Relaxed crystal structures

YAgF4 (P4/mmm), relaxed in PBE0:
{"group": "P4/mmm", "cell": {"a": 3.828, "c": 5.93}, "sites": [["Ag", "1a", 0, 0, 0], ["Y", "1d", 0.5, 0.5, 0.5], ["F", "4i", 0, 0.5, 0.2887]]}

CsAsF4 (P21), relaxed in PBE0:
{"group": "P2_1", "cell": {"a": 6.746, "b": 4.919, "c": 8.738, "beta": 113.4}, "sites": [["Cs", "2a", 0.0911, 0, 0.2834], ["As", "2a", 0.4677, 1.0091, 0.8071], ["F", "2a", 0.1647, -0.005, 0.6687], ["F", "2a", 0.2259, 0.4771, 0.0965], ["F", "2a", 0.4629, 0.654, 0.7827], ["F", "2a", 0.4989, 0.5846, 0.3772]]}

AgAuF4 (I4/mcm), relaxed in PBE0:
{"group": "I4/mcm", "cell": {"a": 5.886, "c": 10.912}, "sites": [["Ag", "4a", 0, 0, 0.25], ["Au", "4d", 0, 0.5, 0], ["F", "16l", 0.165, 0.665, 0.1238]]}

LiBiF4 (I41/a), relaxed in PBE0:
{"group": "I4_1/a", "origin": 2, "cell": {"a": 5.283, "c": 11.253}, "sites": [["Li", "4a", 0, 0.25, 0.125], ["Bi", "4b", 0, 0.25, 0.625], ["F", "16f", 0.1587, 0.0263, 0.7952]]}

NaErF4 (I41/amd), relaxed in PBE0:
{"group": "I4_1/amd", "origin": 2, "cell": {"a": 5.399, "c": 10.603}, "sites": [["Na", "4a", 0, 0.75, 0.125], ["Er", "4b", 0, 0.25, 0.375], ["F", "16f", 0.2718, 0, 0]]}

NaErF4 (I41/amd), relaxed in r2SCAN:
{"group": "I4_1/amd", "origin": 2, "cell": {"a": 5.358, "c": 10.558}, "sites": [["Na", "4a", 0, 0.75, 0.125], ["Er", "4b", 0, 0.25, 0.375], ["F", "16f", 0.2692, 0, 0]]}

CsAuF4 (Immm), relaxed in PBE0:
{"group": "Immm", "cell": {"a": 5.693, "b": 6.804, "c": 12.618}, "sites": [["Cs", "4i", 0, 0, 0.2185], ["Au", "2b", 0, 0.5, 0.5], ["Au", "2d", 0.5, 0, 0.5], ["F", "4g", 0, 0.2181, 0], ["F", "4j", 0.5, 0, 0.3477], ["F", "8l", 0, 0.304, 0.3905]]}

NaAuF4 (I4/mcm), relaxed in PBE0:
{"group": "I4/mcm", "cell": {"a": 5.712, "c": 10.573}, "sites": [["Na", "4a", 0, 0, 0.25], ["Au", "4d", 0, 0.5, 0], ["F", "16l", 0.1696, 0.6696, 0.1278]]}

TlAlF4 (C2/c), relaxed in PBE0:
{"group": "C2/c", "cell": {"a": 13.806, "b": 5.131, "c": 5.165, "beta": 111.71}, "sites": [["Tl", "4e", 0, 0.2437, 0.25], ["Al", "4c", 0.25, 0.25, 0], ["F", "8f", 0.1141, 0.3065, 0.8619], ["F", "8f", 0.2315, 0.0173, 0.2486]]}

PbPdF4 (I4/mcm), relaxed in PBE0:
{"group": "I4/mcm", "cell": {"a": 5.932, "c": 10.847}, "sites": [["Pb", "4a", 0, 0, 0.25], ["Pd", "4d", 0, 0.5, 0], ["F", "16l", 0.1667, 0.6667, 0.1294]]}

TlBiF4 (P21/m), relaxed in PBE0:
{"group": "P2_1/m", "cell": {"a": 6.32, "b": 3.745, "c": 8.639, "beta": 96.25}, "sites": [["Tl", "2e", 0.2554, 0.25, 0.1137], ["Bi", "2e", 0.2581, 0.25, 0.6102], ["F", "2e", 0.4606, 0.25, 0.8432], ["F", "2e", 0.4831, 0.25, 0.3896], ["F", "2e", 0.8511, 0.25, 0.2573], ["F", "2e", 0.8799, 0.25, 0.5732]]}
